Crystal record: YNi3AlTl (Imma)

This crystal was built from YCu3Al2 (Cmmm; itself a constructed crystal) by replacing Cu by Ni, then replacing 50% of the Al by Tl in an ordered pattern.

r2SCAN: meta-GGA DFT (VASP), gave the structure
HSE06: hybrid DFT (VASP), at the r2SCAN geometry
PET-OMat-S: machine-learned potential, relaxed for itself

Computing times, on virtual CPUs of a shared Intel Xeon server
Method | k-points | One run
r2SCAN (VASP) | 7×7×7 | not given
r2SCAN (GPAW) | 7×7×7 | 18 min on 8 CPUs
LAK (VASP) | 7×7×7 | not given
TM (VASP) | 7×7×7 | not given
HSE06 (VASP) | 6×6×6 | not given
PET-OMat-S | n/a | under 1 s on 1 CPU
One run is the wall time to compute the 12-atom cell from scratch, at fixed geometry with those k-points, plus any analysis of its bands, orbitals and charges, which differs between methods. HSE06 (VASP) takes its exact exchange from every second k-point along each axis.

The properties listed below are for a state with no moment on Ni. HSE06 tends to make a metal's bands too wide and its moments too large, so a GGA is often nearer to measurement. The density of states is a broadened average over interpolated bands, and can be 20% or more from the value at the Fermi level itself.

The crystal is orthorhombic (Imma). Its primitive cell in extended XYZ format, in Å:
12
Lattice="-5.418 0 0 2.709 -4.3276 4.1374 2.709 4.3276 4.1374" pbc="T T T"
Al 1.354 2.164 2.069
Al 1.354 -2.164 2.069
Tl -1.354 -2.164 2.069
Tl -1.354 2.164 2.069
Ni -3.041 0 2.069
Ni 3.041 0 6.206
Ni 0 3.025 4.137
Ni 2.709 -1.303 4.137
Ni 0 -3.025 4.137
Ni 2.709 1.303 4.137
Y 0 0 0
Y 0 0 4.137

Property | r2SCAN | HSE06 | PET-OMat-S
Formation energy (eV/atom) | −0.301 | n/a | −0.312
Volume per atom (Å³) | 16.17 | n/a | 16.45
Bulk modulus (GPa) | n/a | n/a | 113
Density of states within 0.4 eV of E_F (states/eV per atom) | 0.78 | 0.55 | n/a

It has no band gap in r2SCAN, and the states at the Fermi level are mainly Ni d. It has none in HSE06 either.

At 0 K, PET-OMat-S finds no imaginary vibration in a supercell of 24 atoms. Its r2SCAN energy of mixing from YNi3Al2 and YNi3Tl2 in the Cmmm structure is +10 meV/atom.